Relaxed crystal structures

Ag16PbBe8Ge7O32 (I-4), relaxed in HSE06:
{"group": "I-4", "cell": {"a": 9.96, "c": 15.567}, "sites": [["Pb", "2a", 0, 0, 0], ["Ge", "2b", 0, 0, 0.5], ["Ge", "4f", 0, 0.5, 0.0002], ["Ge", "8g", 0.2549, 0.2516, 0.2524], ["Ag", "4e", 0, 0, 0.2487], ["Ag", "2c", 0, 0.5, 0.25], ["Ag", "2d", 0, 0.5, 0.75], ["Ag", "8g", 0.2549, 0.2564, -0.004], ["Ag", "8g", -0.0004, 0.2602, 0.1292], ["Ag", "8g", -0.0006, 0.2496, 0.6244], ["Be", "8g", -0.0076, 0.2562, 0.872], ["Be", "8g", 0.0008, 0.2484, 0.3736], ["O", "8g", 0.0901, 0.8578, 0.9253], ["O", "8g", 0.5632, 0.8711, 0.9335], ["O", "8g", 0.0626, 0.3703, 0.935], ["O", "8g", 0.5641, 0.3713, 0.9344], ["O", "8g", 0.3244, 0.1234, 0.189], ["O", "8g", 0.8166, 0.1156, 0.1827], ["O", "8g", 0.3157, 0.625, 0.1841], ["O", "8g", 0.8105, 0.6177, 0.189]]}

Ag15CuBe8Ge8O32 (I-4), relaxed in HSE06:
{"group": "I-4", "cell": {"a": 9.868, "c": 15.47}, "sites": [["Cu", "2a", 0, 0, 0], ["Ag", "2b", 0, 0, 0.5], ["Ag", "4f", 0, 0.5, -0.0022], ["Ag", "8g", 0.2487, 0.2483, 0.2502], ["Be", "4e", 0, 0, 0.2521], ["Be", "2c", 0, 0.5, 0.25], ["Be", "2d", 0, 0.5, 0.75], ["Be", "8g", 0.2487, 0.246, -0.0009], ["Ag", "8g", 0.001, 0.2476, 0.1246], ["Ag", "8g", 0.0004, 0.2505, 0.6246], ["Ge", "8g", 0.0017, 0.2466, 0.8755], ["Ge", "8g", -0.0021, 0.2517, 0.3759], ["O", "8g", 0.1753, 0.1197, 0.0542], ["O", "8g", 0.685, 0.1329, 0.0618], ["O", "8g", 0.1808, 0.6267, 0.0585], ["O", "8g", 0.6857, 0.6341, 0.0605], ["O", "8g", 0.4329, 0.38, 0.3077], ["O", "8g", 0.9318, 0.3804, 0.3099], ["O", "8g", 0.4346, 0.8774, 0.3109], ["O", "8g", 0.9342, 0.8789, 0.3121]]}

Ag15CuBe8Ge8O32 (C2), relaxed in HSE06:
{"group": "I2", "cell": {"a": 9.873, "b": 15.468, "c": 9.879, "beta": 90.51}, "sites": [["Cu", "2a", 0, 0.0205, 0], ["Ag", "2a", 0, 0.5014, 0], ["Ag", "2b", 0.5, 0.9971, 0], ["Ag", "2b", 0.5, 0.5017, 0], ["Ag", "4c", 0.2474, 0.2504, 0.2513], ["Ag", "4c", 0.7544, 0.7502, 0.2493], ["Be", "2a", 0, 0.2523, 0], ["Be", "2a", 0, 0.748, 0], ["Be", "2b", 0.5, 0.2525, 0], ["Be", "2b", 0.5, 0.7467, 0], ["Be", "4c", 0.244, 0.9981, 0.2442], ["Be", "4c", 0.7466, -0.0001, 0.2487], ["Ag", "4c", 0.2514, 0.1259, -0.0006], ["Ag", "4c", 0.9983, 0.8762, 0.2443], ["Ag", "4c", 0.2475, 0.6232, -0.0001], ["Ag", "4c", 0.9986, 0.3738, 0.253], ["Ge", "4c", 0.2482, 0.874, -0.0016], ["Ge", "4c", 0.9948, 0.1235, 0.246], ["Ge", "4c", 0.2505, 0.3766, 1.0011], ["Ge", "4c", 0.005, 0.6247, 0.253], ["O", "4c", 0.1118, 0.0515, 0.169], ["O", "4c", 0.8161, 0.9414, 0.1291], ["O", "4c", 0.1357, 0.0616, 0.6846], ["O", "4c", 0.3146, 0.938, 0.1298], ["O", "4c", 0.6232, 0.0584, 0.1816], ["O", "4c", 0.8197, 0.9415, 0.6305], ["O", "4c", 0.6402, 0.0628, 0.6915], ["O", "4c", 0.3195, 0.9419, 0.6275], ["O", "4c", 0.3789, 0.3078, 0.4347], ["O", "4c", 0.5685, 0.6929, 0.3801], ["O", "4c", 0.3791, 0.3122, 0.9326], ["O", "4c", 0.0684, 0.6923, 0.3816], ["O", "4c", 0.8782, 0.3075, 0.4348], ["O", "4c", 0.5658, 0.6859, 0.8773], ["O", "4c", 0.879, 0.3118, 0.9321], ["O", "4c", 0.0635, 0.6876, 0.8787]]}

Ag15Be8AuGe8O32 (I-4), relaxed in HSE06:
{"group": "I-4", "cell": {"a": 9.91, "c": 15.475}, "sites": [["Au", "2a", 0, 0, 0], ["Ag", "2b", 0, 0, 0.5], ["Ag", "4f", 0, 0.5, 0.0004], ["Ag", "8g", 0.2497, 0.2487, 0.2496], ["Ge", "4e", 0, 0, 0.2512], ["Ge", "2c", 0, 0.5, 0.25], ["Ge", "2d", 0, 0.5, 0.75], ["Ge", "8g", 0.2498, 0.2503, -0.0004], ["Be", "8g", -0.0006, 0.2501, 0.1258], ["Be", "8g", 0.0006, 0.2509, 0.6248], ["Ag", "8g", 0.0015, 0.2469, 0.8756], ["Ag", "8g", -0.0002, 0.25, 0.375], ["O", "8g", 0.1206, 0.1848, 0.0656], ["O", "8g", 0.6201, 0.1827, 0.0649], ["O", "8g", 0.1212, 0.6844, 0.0657], ["O", "8g", 0.6209, 0.684, 0.0647], ["O", "8g", 0.3694, 0.4343, 0.313], ["O", "8g", 0.8712, 0.4334, 0.3153], ["O", "8g", 0.3715, 0.9328, 0.3154], ["O", "8g", 0.8702, 0.934, 0.316]]}

Ag16Be8Ge7RuO32 (I-4), relaxed in HSE06:
{"group": "I-4", "cell": {"a": 9.922, "c": 15.503}, "sites": [["Ru", "2a", 0, 0, 0], ["Ge", "2b", 0, 0, 0.5], ["Ge", "4f", 0, 0.5, 0.0002], ["Ge", "8g", 0.2511, 0.2509, 0.2506], ["Ag", "4e", 0, 0, 0.2501], ["Ag", "2c", 0, 0.5, 0.25], ["Ag", "2d", 0, 0.5, 0.75], ["Ag", "8g", 0.2521, 0.2525, 0.9987], ["Ag", "8g", 0.0003, 0.2481, 0.1231], ["Ag", "8g", -0.0001, 0.2493, 0.6247], ["Be", "8g", 0.9981, 0.2539, 0.8731], ["Be", "8g", 0.0004, 0.2503, 0.3744], ["O", "8g", 0.0759, 0.8633, 0.9315], ["O", "8g", 0.5662, 0.8717, 0.934], ["O", "8g", 0.0658, 0.3713, 0.9346], ["O", "8g", 0.5651, 0.3704, 0.9348], ["O", "8g", 0.3195, 0.1216, 0.1867], ["O", "8g", 0.8163, 0.1191, 0.1844], ["O", "8g", 0.316, 0.6218, 0.1847], ["O", "8g", 0.8154, 0.6201, 0.1857]]}

Ag16Be8Ge7TeO32 (C2), relaxed in HSE06:
{"group": "I2", "cell": {"a": 9.951, "b": 15.037, "c": 10.2, "beta": 89.72}, "sites": [["Te", "2a", 0, 0.0314, 0], ["Ge", "2a", 0, 0.4995, 0], ["Ge", "2b", 0.5, 0.0025, 0], ["Ge", "2b", 0.5, 0.4977, 0], ["Ge", "4c", 0.2472, 0.2516, 0.2518], ["Ge", "4c", 0.7508, 0.7514, 0.2471], ["Ag", "2a", 0, 0.2435, 0], ["Ag", "2a", 0, 0.7552, 0], ["Ag", "2b", 0.5, 0.2566, 0], ["Ag", "2b", 0.5, 0.7569, 0], ["Ag", "4c", 0.2617, 1.0019, 0.2569], ["Ag", "4c", 0.7505, 0.0008, 0.2528], ["Ag", "4c", 0.2521, 0.1332, 0.9997], ["Ag", "4c", -0.0046, 0.882, 0.2454], ["Ag", "4c", 0.2421, 0.6293, 1.004], ["Ag", "4c", -0.0028, 0.3765, 0.2494], ["Be", "4c", 0.2504, 0.8792, 0.0061], ["Be", "4c", -0.0034, 0.1225, 0.2709], ["Be", "4c", 0.2503, 0.3736, 0.001], ["Be", "4c", 1, 0.6266, 0.251], ["O", "4c", 0.8689, 0.9469, 0.0528], ["O", "4c", 0.9395, 0.0409, 0.8173], ["O", "4c", 0.8734, 0.93, 0.5664], ["O", "4c", 0.432, 0.0679, 0.873], ["O", "4c", 0.3746, 0.935, 0.0685], ["O", "4c", 0.921, 0.0696, 0.3883], ["O", "4c", 0.3696, 0.9342, 0.5644], ["O", "4c", 0.4387, 0.065, 0.3704], ["O", "4c", 0.1163, 0.189, 0.3224], ["O", "4c", 0.6913, 0.8215, 0.1219], ["O", "4c", 0.1209, 0.1824, 0.8071], ["O", "4c", 0.1839, 0.8173, 0.1227], ["O", "4c", 0.6159, 0.1882, 0.3164], ["O", "4c", 0.68, 0.8132, 0.6203], ["O", "4c", 0.6258, 0.1837, 0.8155], ["O", "4c", 0.1859, 0.8128, 0.6198]]}
